Relaxed point defects in SiGe (I-4m2)

Each is one defect in a periodic cell, named by the atoms that it adds and removes. Nearby atoms may have rearranged, and its site needn't be the most stable one. Unless it was free, the lattice is the bulk crystal's, which may come from another functional.

One Ge vacancy (Ge44Si45, charge -2), loosely relaxed in r2SCAN:
89
Lattice="11.7795 0 0 0 11.7795 0 5.8898 5.8898 13.8815" pbc="T T T"
Si 3.928 0.004 -0.001
Si 7.854 0.002 0.006
Si 7.85 3.928 0
Si 7.852 7.837 0.013
Si 3.924 7.857 0.004
Si 3.928 1.968 1.334
Si 7.863 1.967 1.344
Si 11.772 1.965 1.34
Si 3.927 5.89 1.348
Si 11.778 5.881 1.344
Si 7.85 9.808 1.344
Si 11.768 9.809 1.334
Si 7.881 5.87 1.374
Si 3.909 9.822 1.352
Si 9.815 1.936 2.688
Si 1.979 1.961 2.666
Si 5.896 1.963 2.672
Si 9.857 5.831 2.736
Si 1.96 5.887 2.681
Si 5.902 5.883 2.684
Si 1.939 9.844 2.689
Si 5.883 9.826 2.683
Si 9.812 9.8 2.676
Ge 1.943 3.917 4.068
Ge 5.928 3.92 4.075
Ge 9.831 7.83 4.073
Ge 1.943 7.86 4.062
Ge 5.889 7.854 4.072
Ge 9.868 11.744 4.074
Ge 1.849 11.802 4.097
Ge 5.875 11.789 4.082
Ge 9.941 3.84 4.155
Ge 3.942 3.906 5.485
Ge 7.913 3.882 5.514
Ge 7.86 7.846 5.521
Ge 3.914 7.862 5.513
Ge 11.78 7.858 5.542
Ge 3.871 11.824 5.484
Ge 7.874 11.801 5.492
Ge 11.932 3.524 5.711
Ge 11.71 12.204 5.665
Ge 11.794 5.762 6.909
Ge 3.907 5.876 6.938
Ge 7.881 5.861 6.947
Ge 7.865 9.831 6.942
Ge 3.894 9.851 6.932
Ge 11.757 9.944 6.888
Ge 7.973 13.723 6.993
Ge 3.791 13.759 6.97
Ge 10.234 13.675 8.213
Ge 13.332 13.901 8.168
Ge 5.887 13.739 8.338
Ge 9.855 5.835 8.391
Ge 5.892 5.877 8.365
Ge 13.72 5.91 8.396
Ge 5.877 9.822 8.36
Ge 9.835 9.839 8.39
Ge 13.696 9.882 8.367
Ge 13.651 11.911 9.724
Ge 9.824 7.836 9.797
Ge 5.887 7.85 9.809
Ge 13.734 7.896 9.806
Ge 5.864 11.791 9.808
Ge 9.78 11.834 9.807
Ge 9.838 15.595 9.781
Ge 5.894 15.684 9.815
Ge 13.731 15.689 9.813
Si 15.643 11.82 11.143
Si 7.86 7.846 11.196
Si 11.777 7.86 11.208
Si 15.697 7.866 11.198
Si 7.834 11.774 11.204
Si 11.75 11.78 11.194
Si 7.878 15.685 11.188
Si 11.775 15.723 11.215
Si 15.702 15.704 11.198
Si 7.855 5.874 12.528
Si 11.781 5.893 12.547
Si 15.701 5.891 12.532
Si 7.841 9.813 12.536
Si 11.779 9.828 12.537
Si 15.681 9.846 12.507
Si 7.842 13.734 12.543
Si 11.778 13.738 12.541
Si 15.694 13.742 12.534
Si 5.889 5.892 13.875
Si 9.814 9.821 13.875
Si 17.649 9.818 13.866
Si 17.659 13.735 13.879

One Ge vacancy (Ge44Si45, charge -4), loosely relaxed in r2SCAN:
89
Lattice="11.7795 0 0 0 11.7795 0 5.8898 5.8898 13.8815" pbc="T T T"
Si 3.924 0.002 -0.001
Si 7.851 0.004 -0.001
Si 3.924 3.929 -0.001
Si 7.852 3.929 0
Si 3.922 7.856 0.007
Si 7.85 7.856 0.01
Si 11.774 7.852 -0.001
Si 3.915 1.967 1.343
Si 7.862 1.968 1.345
Si 11.778 1.966 1.341
Si 11.775 5.89 1.344
Si 11.776 9.817 1.344
Si 3.911 5.891 1.356
Si 7.861 5.89 1.357
Si 3.911 9.823 1.355
Si 7.862 9.825 1.356
Si 1.961 1.967 2.689
Si 5.887 1.967 2.671
Si 9.813 1.968 2.689
Si 1.946 5.864 2.703
Si 5.886 5.883 2.683
Si 9.824 5.866 2.705
Si 1.947 9.847 2.702
Si 5.885 9.827 2.682
Si 9.824 9.85 2.704
Ge 1.859 3.909 4.123
Ge 5.885 3.922 4.084
Ge 9.907 3.911 4.12
Ge 1.933 7.856 4.063
Ge 5.889 7.856 4.073
Ge 9.842 7.858 4.064
Ge 1.853 11.804 4.122
Ge 5.883 11.789 4.082
Ge 9.91 11.807 4.125
Ge 3.889 3.892 5.499
Ge 7.879 3.889 5.499
Ge 3.909 7.859 5.512
Ge 7.868 7.856 5.514
Ge 3.889 11.822 5.496
Ge 7.877 11.822 5.5
Ge 11.778 7.857 5.568
Ge 11.77 3.48 5.76
Ge 11.771 12.247 5.776
Ge 11.778 5.761 6.864
Ge 3.905 5.872 6.938
Ge 7.875 5.869 6.939
Ge 3.9 9.844 6.939
Ge 7.873 9.841 6.939
Ge 11.777 9.949 6.864
Ge 3.794 13.745 7.015
Ge 7.985 13.745 7.018
Ge 10.283 13.737 8.105
Ge 13.291 13.733 8.12
Ge 5.891 13.743 8.312
Ge 5.89 5.873 8.366
Ge 9.854 5.856 8.381
Ge 13.706 5.853 8.379
Ge 5.887 9.831 8.365
Ge 9.853 9.843 8.382
Ge 13.701 9.84 8.382
Ge 9.823 7.848 9.798
Ge 13.736 7.846 9.796
Ge 5.889 7.852 9.806
Ge 5.89 11.806 9.814
Ge 9.841 11.877 9.756
Ge 13.726 11.87 9.76
Ge 9.837 15.601 9.756
Ge 13.724 15.602 9.757
Ge 5.888 15.678 9.816
Si 7.86 7.85 11.198
Si 11.78 7.851 11.21
Si 15.697 7.85 11.197
Si 7.882 11.79 11.174
Si 11.782 11.776 11.191
Si 15.679 11.788 11.176
Si 7.879 15.691 11.178
Si 11.779 15.704 11.189
Si 15.677 15.692 11.178
Si 7.855 5.875 12.525
Si 11.779 5.878 12.536
Si 15.702 5.878 12.525
Si 7.856 9.828 12.522
Si 11.779 9.826 12.537
Si 15.701 9.825 12.524
Si 7.85 13.741 12.536
Si 11.778 13.742 12.538
Si 15.702 13.74 12.536
Si 5.888 5.889 13.874
Si 5.888 9.817 13.87

One Ge vacancy (Ge44Si45, charge -1, atomic moments summing to 0.6 μB), loosely relaxed in r2SCAN:
89
Lattice="11.7795 0 0 0 11.7795 0 5.8898 5.8898 13.8815" pbc="T T T"
Si 3.925 0.002 -0.001
Si 7.853 0.004 0.005
Si 7.852 3.931 -0.001
Si 7.852 7.846 0.018
Si 3.924 7.853 0.012
Si 3.931 1.967 1.326
Si 7.855 1.968 1.336
Si 11.772 1.964 1.328
Si 11.774 5.881 1.337
Si 3.92 9.82 1.35
Si 11.775 9.811 1.331
Si 3.92 5.882 1.354
Si 7.866 5.875 1.368
Si 7.857 9.817 1.35
Si 1.981 1.955 2.646
Si 9.809 1.946 2.665
Si 5.895 1.962 2.67
Si 1.947 5.881 2.685
Si 5.893 5.884 2.688
Si 9.844 5.863 2.711
Si 1.95 9.823 2.676
Si 5.891 9.827 2.687
Si 9.826 9.813 2.68
Ge 1.928 3.895 4.059
Ge 5.898 3.915 4.072
Ge 9.877 3.868 4.098
Ge 9.831 7.843 4.074
Ge 1.949 7.85 4.066
Ge 5.891 7.855 4.073
Ge 1.903 11.788 4.056
Ge 5.893 11.793 4.082
Ge 9.882 11.772 4.071
Ge 3.915 3.902 5.491
Ge 7.888 3.903 5.503
Ge 3.919 7.854 5.515
Ge 7.862 7.855 5.52
Ge 11.784 7.862 5.534
Ge 3.893 11.806 5.484
Ge 7.896 11.804 5.494
Ge 11.833 3.547 5.622
Ge 11.793 12.185 5.6
Ge 11.775 5.748 6.923
Ge 3.901 5.87 6.939
Ge 7.869 5.872 6.945
Ge 3.907 9.838 6.934
Ge 7.872 9.837 6.942
Ge 11.774 9.948 6.911
Ge 3.78 13.743 6.959
Ge 7.974 13.741 6.969
Ge 5.892 13.74 8.349
Ge 10.214 13.76 8.278
Ge 13.356 13.803 8.258
Ge 5.885 5.878 8.365
Ge 9.837 5.856 8.395
Ge 13.713 5.88 8.39
Ge 5.889 9.819 8.361
Ge 9.84 9.86 8.389
Ge 13.715 9.855 8.376
Ge 5.887 7.849 9.808
Ge 9.827 7.855 9.798
Ge 13.727 7.865 9.806
Ge 5.877 11.787 9.808
Ge 9.808 11.849 9.808
Ge 13.68 11.846 9.78
Ge 9.82 15.648 9.824
Ge 5.884 15.688 9.814
Ge 13.71 15.674 9.823
Si 7.86 7.854 11.192
Si 11.775 7.858 11.21
Si 15.696 7.857 11.191
Si 7.849 11.791 11.2
Si 11.76 11.774 11.215
Si 15.675 11.809 11.167
Si 7.855 15.694 11.204
Si 11.768 15.727 11.233
Si 15.696 15.692 11.197
Si 7.853 5.885 12.53
Si 15.694 5.885 12.527
Si 7.849 9.821 12.528
Si 11.778 9.82 12.544
Si 15.685 9.831 12.511
Si 7.845 13.74 12.548
Si 15.693 13.738 12.541
Si 11.779 5.896 12.554
Si 11.776 13.738 12.55
Si 5.886 5.891 13.867
Si 9.815 9.82 13.875
Si 17.657 9.819 13.86
Si 17.661 13.738 13.88

One Ge vacancy (Ge44Si45, charge -3, atomic moments summing to 0.6 μB), loosely relaxed in r2SCAN:
89
Lattice="11.7795 0 0 0 11.7795 0 5.8898 5.8898 13.8815" pbc="T T T"
Si -0.001 0.004 0
Si 3.926 0.004 0
Si 7.852 0.003 0.003
Si 7.85 3.928 0
Si 7.849 7.847 0.005
Si 3.927 7.857 -0.001
Si 3.919 1.968 1.34
Si 7.863 1.967 1.345
Si 3.921 5.893 1.347
Si 11.776 5.887 1.346
Si 3.911 9.821 1.35
Si 7.855 9.814 1.347
Si 11.772 9.813 1.34
Si 11.775 1.967 1.35
Si 7.871 5.883 1.361
Si 9.811 1.95 2.694
Si 1.971 1.965 2.683
Si 5.891 1.964 2.673
Si 1.957 5.879 2.688
Si 5.894 5.883 2.681
Si 9.837 5.85 2.719
Si 1.946 9.845 2.693
Si 5.884 9.827 2.681
Si 9.815 9.822 2.688
Ge 1.898 3.92 4.092
Ge 5.905 3.922 4.08
Ge 9.923 3.878 4.134
Ge 9.835 7.844 4.071
Ge 1.937 7.859 4.063
Ge 5.888 7.855 4.071
Ge 1.845 11.799 4.108
Ge 5.878 11.787 4.084
Ge 9.893 11.769 4.098
Ge 3.913 3.897 5.49
Ge 7.897 3.884 5.506
Ge 3.911 7.859 5.514
Ge 7.862 7.852 5.52
Ge 3.875 11.825 5.488
Ge 7.878 11.814 5.494
Ge 11.779 7.857 5.557
Ge 11.852 3.513 5.728
Ge 11.739 12.224 5.718
Ge 11.786 5.765 6.887
Ge 3.904 5.871 6.938
Ge 7.881 5.863 6.944
Ge 3.895 9.849 6.935
Ge 7.873 9.84 6.942
Ge 11.765 9.947 6.872
Ge 7.979 13.733 7.007
Ge 3.796 13.753 6.993
Ge 10.256 13.705 8.159
Ge 13.323 13.818 8.152
Ge 5.89 13.74 8.324
Ge 9.857 5.84 8.39
Ge 5.891 5.876 8.364
Ge 13.711 5.878 8.39
Ge 5.882 9.826 8.361
Ge 9.848 9.843 8.389
Ge 13.694 9.859 8.374
Ge 13.691 11.887 9.744
Ge 9.821 7.841 9.795
Ge 5.889 7.852 9.809
Ge 13.735 7.868 9.801
Ge 5.878 11.798 9.811
Ge 9.804 11.86 9.782
Ge 9.834 15.59 9.77
Ge 13.736 15.644 9.788
Ge 5.893 15.681 9.814
Si 7.861 7.848 11.199
Si 11.777 7.854 11.207
Si 15.697 7.858 11.199
Si 7.857 11.779 11.193
Si 11.763 11.776 11.186
Si 15.662 11.802 11.16
Si 7.878 15.691 11.185
Si 11.778 15.716 11.196
Si 15.694 15.702 11.191
Si 7.852 5.876 12.531
Si 11.78 5.884 12.541
Si 15.705 5.886 12.534
Si 7.846 9.819 12.534
Si 11.779 9.827 12.534
Si 15.693 9.836 12.518
Si 7.846 13.738 12.538
Si 11.778 13.74 12.53
Si 15.699 13.741 12.533
Si 9.816 9.819 13.878
Si 17.657 9.816 13.874
Si 17.661 13.739 13.88

One Si vacancy (Ge45Si44, charge -2), loosely relaxed in r2SCAN:
89
Lattice="11.7795 0 0 0 11.7795 0 5.8898 5.8898 13.8815" pbc="T T T"
Si 7.883 0.009 0.024
Si 7.885 3.924 0.034
Si 0.011 7.827 0.019
Si 3.959 7.833 0.016
Si 7.877 7.851 0.025
Si 3.959 0.05 0.075
Si 11.82 0.051 0.11
Si 3.931 3.834 0.137
Si 0.073 3.829 0.165
Si 3.935 9.804 1.33
Si 11.808 9.793 1.343
Si 7.885 1.967 1.368
Si 3.928 5.874 1.368
Si 7.879 5.891 1.377
Si 11.822 5.877 1.379
Si 7.875 9.819 1.364
Si 3.8 1.896 1.612
Si 11.945 1.897 1.661
Si 5.919 1.966 2.655
Si 9.835 1.957 2.696
Si 1.987 5.888 2.734
Si 5.903 5.881 2.695
Si 9.848 5.871 2.708
Si 5.899 9.833 2.68
Si 9.845 9.829 2.694
Si 1.984 9.878 2.675
Ge 1.969 12.156 3.562
Ge 1.947 3.659 3.744
Ge 5.887 3.91 4.082
Ge 9.844 3.907 4.113
Ge 1.989 7.893 4.059
Ge 5.909 7.862 4.065
Ge 9.845 7.854 4.073
Ge 5.905 11.803 4.07
Ge 9.832 11.788 4.102
Ge 3.82 11.863 5.339
Ge 3.834 3.926 5.41
Ge 11.902 3.931 5.445
Ge 11.935 11.836 5.359
Ge 7.862 3.933 5.525
Ge 3.942 7.877 5.511
Ge 7.876 7.858 5.518
Ge 11.817 7.87 5.517
Ge 7.862 11.774 5.53
Ge 3.937 5.872 6.909
Ge 11.807 5.876 6.933
Ge 3.912 9.894 6.871
Ge 11.829 9.874 6.893
Ge 11.807 13.738 6.906
Ge 3.933 13.753 6.891
Ge 7.871 5.892 6.966
Ge 7.869 9.818 6.968
Ge 7.867 13.743 6.966
Ge 5.892 5.893 8.387
Ge 9.851 5.894 8.395
Ge 13.772 5.901 8.385
Ge 5.873 9.841 8.365
Ge 9.866 9.828 8.368
Ge 13.771 9.828 8.371
Ge 5.887 13.741 8.384
Ge 9.856 13.735 8.385
Ge 13.769 13.736 8.381
Ge 5.901 7.868 9.83
Ge 9.845 7.863 9.844
Ge 13.772 7.863 9.843
Ge 5.911 11.777 9.848
Ge 9.836 11.77 9.849
Ge 5.907 15.707 9.841
Ge 9.833 15.701 9.843
Ge 13.77 15.708 9.833
Ge 13.772 11.766 9.858
Si 7.872 7.859 11.241
Si 11.809 7.861 11.243
Si 11.799 11.755 11.246
Si 7.872 15.715 11.249
Si 11.807 15.711 11.229
Si 15.733 15.717 11.246
Si 15.738 7.859 11.25
Si 7.875 11.749 11.256
Si 15.743 11.748 11.26
Si 7.877 5.9 12.604
Si 11.794 5.892 12.577
Si 15.753 5.902 12.596
Si 7.881 9.789 12.633
Si 11.773 9.798 12.619
Si 15.779 9.787 12.636
Si 7.874 13.73 12.566
Si 11.806 13.734 12.554
Si 15.727 13.733 12.558

One Si vacancy (Ge45Si44, charge -4), loosely relaxed in r2SCAN:
89
Lattice="11.7795 0 0 0 11.7795 0 5.8898 5.8898 13.8815" pbc="T T T"
Si 3.929 1.989 1.3
Si 7.848 1.988 1.301
Si 11.779 1.97 1.324
Si 3.93 5.892 1.284
Si 7.841 5.89 1.279
Si 11.777 5.89 1.321
Si 3.929 9.798 1.303
Si 7.848 9.796 1.301
Si 11.779 9.811 1.325
Si 5.888 1.964 2.649
Si 1.974 5.888 2.643
Si 5.887 5.889 2.639
Si 9.796 5.888 2.638
Si 1.97 1.96 2.653
Si 9.806 1.96 2.651
Si 1.97 9.821 2.655
Si 5.888 9.819 2.65
Si 9.805 9.818 2.653
Ge 1.96 3.928 4.046
Ge 5.887 3.928 4.048
Ge 9.814 3.928 4.043
Ge 1.957 7.852 4.045
Ge 5.887 7.851 4.044
Ge 9.814 7.85 4.044
Ge 5.892 11.781 4.049
Ge 1.954 11.781 4.06
Ge 9.824 11.781 4.057
Ge 3.922 3.909 5.507
Ge 7.856 3.91 5.505
Ge 11.776 3.907 5.505
Ge 3.922 7.868 5.501
Ge 7.851 7.873 5.504
Ge 11.775 7.874 5.51
Ge 3.929 11.779 5.506
Ge 7.854 11.782 5.508
Ge 11.777 11.78 5.532
Ge 3.916 5.889 6.934
Ge 7.865 5.891 6.93
Ge 11.779 5.888 6.93
Ge 3.888 9.822 6.971
Ge 7.9 9.827 6.977
Ge 11.781 9.817 6.995
Ge 3.883 13.732 6.977
Ge 7.902 13.734 6.978
Ge 11.779 13.744 6.991
Ge 5.892 5.884 8.37
Ge 9.821 5.89 8.392
Ge 13.738 5.889 8.393
Ge 5.892 9.833 8.368
Ge 5.893 13.712 8.366
Ge 9.838 9.954 8.488
Ge 13.73 9.957 8.48
Ge 9.84 13.601 8.486
Ge 13.723 13.605 8.484
Ge 5.89 7.857 9.815
Ge 9.844 7.881 9.808
Ge 13.718 7.885 9.803
Ge 5.891 15.687 9.813
Ge 9.846 15.675 9.803
Ge 13.719 15.676 9.808
Ge 5.888 11.774 9.866
Ge 10.293 11.776 10.211
Ge 13.27 11.777 10.205
Si 7.959 11.776 11.144
Si 15.6 11.777 11.143
Si 7.868 7.857 11.195
Si 15.69 7.859 11.194
Si 7.87 15.689 11.192
Si 15.693 15.69 11.195
Si 11.782 7.907 11.252
Si 11.78 15.642 11.253
Si 11.783 10.047 12.318
Si 11.78 13.504 12.319
Si 7.858 5.884 12.522
Si 11.78 5.884 12.498
Si 15.701 5.886 12.521
Si 7.871 9.836 12.523
Si 15.692 9.837 12.524
Si 7.872 13.716 12.526
Si 15.691 13.717 12.525
Si 5.891 9.817 13.849
Si 9.888 9.822 13.799
Si 13.674 9.819 13.798
Si 9.89 13.742 13.802
Si 13.67 13.74 13.799
Si 5.889 5.889 13.864
Si 9.827 5.891 13.865
Si 13.731 5.891 13.866
Si 5.891 13.742 13.851

One Si vacancy (Ge45Si44, charge -1, atomic moments summing to 0.4 μB), loosely relaxed in r2SCAN:
89
Lattice="11.7795 0 0 0 11.7795 0 5.8898 5.8898 13.8815" pbc="T T T"
Si 7.887 3.919 0.038
Si 0.01 7.812 0.019
Si 3.954 7.842 0.017
Si 7.876 7.85 0.023
Si 7.873 11.788 0.025
Si 3.931 0.026 0.056
Si 0.083 3.836 0.142
Si 3.941 3.901 0.08
Si 0.026 11.781 0.062
Si 3.929 9.806 1.341
Si 11.796 9.776 1.338
Si 7.882 1.963 1.375
Si 3.937 5.893 1.374
Si 7.879 5.888 1.369
Si 11.823 5.865 1.383
Si 7.873 9.818 1.358
Si 3.911 1.949 1.466
Si 11.887 1.853 1.535
Si 9.85 1.947 2.708
Si 5.922 1.974 2.7
Si 1.993 5.885 2.731
Si 5.912 5.893 2.695
Si 9.845 5.879 2.699
Si 5.9 9.827 2.677
Si 9.839 9.818 2.69
Si 1.968 9.855 2.671
Ge 1.897 12.052 3.678
Ge 2.015 3.73 3.831
Ge 5.899 3.934 4.096
Ge 9.86 3.915 4.097
Ge 1.987 7.88 4.055
Ge 5.912 7.865 4.072
Ge 9.842 7.85 4.077
Ge 5.895 11.79 4.074
Ge 9.825 11.774 4.1
Ge 11.907 3.931 5.445
Ge 11.888 11.81 5.415
Ge 3.827 11.872 5.361
Ge 7.883 3.935 5.524
Ge 3.87 3.973 5.457
Ge 3.942 7.886 5.507
Ge 7.878 7.858 5.524
Ge 11.817 7.862 5.515
Ge 7.857 11.772 5.531
Ge 3.957 5.906 6.943
Ge 11.815 5.873 6.937
Ge 11.815 9.848 6.919
Ge 3.91 9.896 6.876
Ge 11.808 13.748 6.911
Ge 3.926 13.772 6.895
Ge 7.877 5.894 6.971
Ge 7.868 9.817 6.971
Ge 7.869 13.744 6.962
Ge 5.908 5.904 8.407
Ge 9.856 5.89 8.397
Ge 13.776 5.905 8.393
Ge 5.874 9.843 8.367
Ge 9.854 9.822 8.386
Ge 13.77 9.828 8.375
Ge 5.885 13.744 8.379
Ge 9.855 13.736 8.385
Ge 13.768 13.74 8.381
Ge 5.905 7.878 9.843
Ge 9.847 7.856 9.848
Ge 13.769 7.865 9.849
Ge 5.902 11.782 9.845
Ge 9.841 11.774 9.85
Ge 5.903 15.705 9.842
Ge 9.835 15.7 9.844
Ge 13.762 15.707 9.833
Ge 13.776 11.771 9.85
Si 7.877 7.863 11.239
Si 11.805 7.861 11.247
Si 7.871 11.759 11.241
Si 11.808 11.768 11.238
Si 7.87 15.703 11.239
Si 11.803 15.709 11.236
Si 15.722 15.703 11.238
Si 15.736 7.857 11.253
Si 15.738 11.747 11.259
Si 7.864 5.893 12.577
Si 11.787 5.895 12.58
Si 15.731 5.888 12.578
Si 7.88 9.8 12.608
Si 11.796 9.811 12.599
Si 15.775 9.786 12.634
Si 7.871 13.728 12.565
Si 11.803 13.735 12.561
Si 15.725 13.726 12.56

One Si vacancy (Ge45Si44, charge -3, atomic moments summing to 0.5 μB), loosely relaxed in r2SCAN:
89
Lattice="11.7795 0 0 0 11.7795 0 5.8898 5.8898 13.8815" pbc="T T T"
Si 7.883 3.919 0.032
Si 0.016 7.837 0.034
Si 3.956 7.841 0.032
Si 7.877 7.852 0.027
Si 7.881 11.789 0.024
Si 11.808 0.049 0.092
Si 3.966 0.058 0.073
Si 3.946 3.838 0.119
Si 11.833 3.84 0.138
Si 3.925 9.821 1.345
Si 7.879 1.965 1.381
Si 3.922 5.871 1.371
Si 7.878 5.888 1.376
Si 11.828 5.875 1.38
Si 7.874 9.82 1.369
Si 11.818 9.811 1.356
Si 3.766 1.916 1.584
Si 11.969 1.912 1.607
Si 5.887 1.963 2.641
Si 9.858 1.955 2.673
Si 5.899 5.877 2.696
Si 9.85 5.871 2.705
Si 5.895 9.835 2.686
Si 9.847 9.832 2.696
Si 1.983 9.92 2.712
Si 1.986 5.846 2.754
Ge 1.961 12.248 3.584
Ge 1.962 3.592 3.76
Ge 1.987 7.889 4.04
Ge 5.884 3.903 4.081
Ge 9.86 3.901 4.102
Ge 5.905 7.859 4.068
Ge 9.849 7.854 4.075
Ge 5.891 11.808 4.076
Ge 9.849 11.796 4.1
Ge 3.833 3.925 5.422
Ge 11.912 3.93 5.447
Ge 3.802 11.843 5.355
Ge 11.945 11.815 5.375
Ge 7.869 3.927 5.51
Ge 3.932 7.873 5.515
Ge 7.876 7.858 5.519
Ge 11.823 7.868 5.522
Ge 7.865 11.776 5.514
Ge 3.941 5.869 6.915
Ge 11.805 5.872 6.933
Ge 3.92 9.89 6.884
Ge 11.814 9.874 6.906
Ge 3.944 13.746 6.891
Ge 11.802 13.734 6.899
Ge 7.873 5.886 6.962
Ge 7.87 9.823 6.968
Ge 7.872 13.741 6.962
Ge 5.896 5.893 8.39
Ge 9.85 5.895 8.397
Ge 13.769 5.896 8.387
Ge 5.877 9.83 8.373
Ge 9.859 9.819 8.383
Ge 13.767 9.824 8.373
Ge 5.89 13.739 8.384
Ge 9.859 13.734 8.384
Ge 13.769 13.734 8.363
Ge 5.909 7.862 9.842
Ge 13.771 7.862 9.842
Ge 5.916 11.777 9.848
Ge 13.772 11.776 9.843
Ge 5.913 15.704 9.842
Ge 9.836 15.7 9.843
Ge 13.769 15.695 9.825
Ge 9.837 7.858 9.854
Ge 9.835 11.774 9.85
Si 11.809 7.857 11.244
Si 15.734 7.856 11.248
Si 11.805 11.763 11.24
Si 15.737 11.757 11.249
Si 11.81 15.707 11.227
Si 15.728 15.71 11.237
Si 7.872 7.856 11.256
Si 7.876 11.753 11.259
Si 7.875 15.715 11.25
Si 7.88 5.894 12.609
Si 11.795 5.887 12.574
Si 15.75 5.893 12.587
Si 7.882 9.798 12.632
Si 11.78 9.808 12.605
Si 15.77 9.8 12.618
Si 7.876 13.735 12.573
Si 11.802 13.737 12.56
Si 15.732 13.735 12.563

One interstitial Ge atom (Ge46Si45, charge +2), relaxed in r2SCAN:
91
Lattice="11.7795 0 0 0 11.7795 0 5.8898 5.8898 13.8815" pbc="T T T"
Si 7.865 7.853 0.02
Si 11.77 7.852 0.019
Si 3.925 1.964 1.321
Si 7.85 1.964 1.336
Si 11.779 1.965 1.334
Si 3.924 5.874 1.304
Si 7.853 5.883 1.336
Si 11.778 5.885 1.338
Si 3.924 9.835 1.304
Si 7.851 9.823 1.335
Si 11.779 9.822 1.336
Si 1.972 5.862 2.642
Si 5.875 5.859 2.636
Si 1.973 9.849 2.641
Si 5.875 9.849 2.638
Si 1.965 1.967 2.653
Si 5.883 1.963 2.653
Si 9.815 1.967 2.657
Si 9.812 5.858 2.662
Si 9.811 9.849 2.658
Ge 1.975 3.92 4.046
Ge 5.877 3.918 4.042
Ge 2.066 7.857 3.961
Ge 5.776 7.854 3.952
Ge 9.802 7.857 3.999
Ge 1.97 11.793 4.044
Ge 5.872 11.789 4.044
Ge 9.81 11.797 4.049
Ge 9.817 3.914 4.055
Ge 7.713 7.857 5.42
Ge 11.904 7.852 5.42
Ge 3.928 3.914 5.493
Ge 7.845 3.898 5.471
Ge 11.788 3.892 5.476
Ge 3.924 7.853 5.52
Ge 3.921 11.793 5.493
Ge 7.842 11.819 5.472
Ge 11.779 11.815 5.469
Ge 7.797 5.831 6.942
Ge 11.845 5.829 6.942
Ge 3.932 5.872 6.924
Ge 9.814 7.858 6.919
Ge 3.925 9.833 6.924
Ge 7.792 9.882 6.938
Ge 11.84 9.877 6.937
Ge 3.927 13.742 6.938
Ge 7.835 13.75 6.951
Ge 11.797 13.74 6.953
Ge 5.858 5.882 8.405
Ge 13.783 5.877 8.406
Ge 5.853 9.822 8.404
Ge 13.777 9.816 8.406
Ge 5.878 13.741 8.384
Ge 9.815 13.737 8.355
Ge 13.757 13.733 8.383
Ge 9.824 5.762 8.458
Ge 9.818 9.933 8.456
Ge 13.759 7.846 9.826
Ge 5.878 7.852 9.823
Ge 5.882 11.789 9.832
Ge 13.752 11.784 9.835
Ge 5.881 15.691 9.832
Ge 13.752 15.685 9.831
Ge 9.821 7.84 9.875
Ge 9.818 11.878 9.912
Ge 9.817 15.597 9.916
Si 7.824 7.846 11.214
Si 11.812 7.846 11.219
Si 15.709 7.849 11.22
Si 7.825 11.785 11.234
Si 11.808 11.786 11.236
Si 15.707 11.779 11.224
Si 7.824 15.691 11.235
Si 11.81 15.69 11.235
Si 15.706 15.696 11.223
Si 7.845 5.887 12.539
Si 11.786 5.886 12.54
Si 15.706 5.884 12.541
Si 7.847 9.812 12.538
Si 11.784 9.814 12.542
Si 15.707 9.814 12.542
Si 7.837 13.739 12.568
Si 11.797 13.739 12.57
Si 15.707 13.739 12.556
Si 9.815 5.902 13.855
Si 13.747 5.895 13.878
Si 17.664 5.894 13.88
Si 9.814 9.805 13.858
Si 13.747 9.811 13.879
Si 17.665 9.813 13.878
Si 9.815 13.743 13.878

One interstitial Ge atom (Ge46Si45, charge -2), loosely relaxed in r2SCAN:
91
Lattice="11.7795 0 0 0 11.7795 0 5.8898 5.8898 13.8815" pbc="T T T"
Si 0.013 0.011 0.026
Si 3.93 0.015 0.011
Si 7.853 0.042 0.005
Si 0.022 3.929 0.015
Si 3.938 3.933 0
Si 7.852 3.875 0.014
Si 3.919 7.87 0.014
Ge 8.941 8.043 0.942
Si 7.846 5.827 1.307
Si 3.927 5.899 1.334
Si 11.804 5.905 1.334
Si 3.924 9.834 1.35
Si 7.871 1.945 1.36
Si 3.938 1.981 1.352
Si 11.794 1.975 1.363
Si 11.792 9.831 1.361
Si 7.856 10.026 1.477
Si 5.89 5.909 2.628
Si 9.824 5.913 2.635
Si 1.977 1.972 2.693
Si 5.904 1.973 2.678
Si 9.837 1.984 2.7
Si 1.97 5.897 2.669
Si 1.97 9.835 2.682
Si 5.865 9.865 2.691
Si 9.859 9.915 2.748
Ge 5.919 3.956 4.044
Ge 5.905 7.865 4.028
Ge 9.842 7.873 4.049
Ge 1.986 3.94 4.078
Ge 9.874 3.959 4.066
Ge 1.974 7.86 4.059
Ge 1.987 11.792 4.09
Ge 5.891 11.81 4.092
Ge 9.889 11.848 4.139
Ge 3.96 3.932 5.514
Ge 7.889 3.927 5.49
Ge 11.81 3.918 5.54
Ge 7.867 7.842 5.47
Ge 3.949 7.852 5.493
Ge 11.796 7.852 5.515
Ge 3.944 11.797 5.546
Ge 7.875 11.801 5.518
Ge 11.833 11.816 5.576
Ge 7.858 5.891 6.926
Ge 7.858 9.795 6.898
Ge 3.942 5.897 6.955
Ge 11.808 5.898 6.956
Ge 3.949 9.807 6.95
Ge 11.806 9.811 6.957
Ge 3.949 13.759 6.983
Ge 7.854 13.763 6.96
Ge 11.827 13.767 7.009
Ge 9.804 9.788 8.341
Ge 5.908 5.869 8.393
Ge 9.819 5.891 8.364
Ge 13.758 5.891 8.407
Ge 5.926 9.8 8.367
Ge 13.763 9.818 8.396
Ge 5.909 13.712 8.429
Ge 9.82 13.741 8.394
Ge 13.774 13.749 8.441
Ge 5.896 7.844 9.828
Ge 9.819 7.848 9.817
Ge 9.787 11.733 9.78
Ge 9.81 15.722 9.823
Ge 13.754 7.857 9.85
Ge 5.882 11.721 9.856
Ge 13.74 11.776 9.862
Ge 5.884 15.69 9.862
Ge 13.748 15.712 9.87
Si 7.86 7.857 11.215
Si 11.772 7.864 11.22
Si 15.723 7.853 11.238
Si 7.864 11.78 11.208
Si 11.721 11.764 11.179
Si 7.863 15.707 11.231
Si 11.761 15.737 11.219
Si 15.688 11.771 11.269
Si 15.694 15.719 11.257
Si 7.868 9.824 12.546
Si 11.779 9.823 12.54
Si 11.645 13.754 12.468
Si 15.763 13.75 12.545
Si 7.855 5.898 12.554
Si 11.779 5.913 12.553
Si 15.717 5.899 12.571
Si 15.722 9.801 12.574
Si 7.903 13.746 12.554
Si 13.594 12.703 12.943
Si 5.956 13.763 13.871
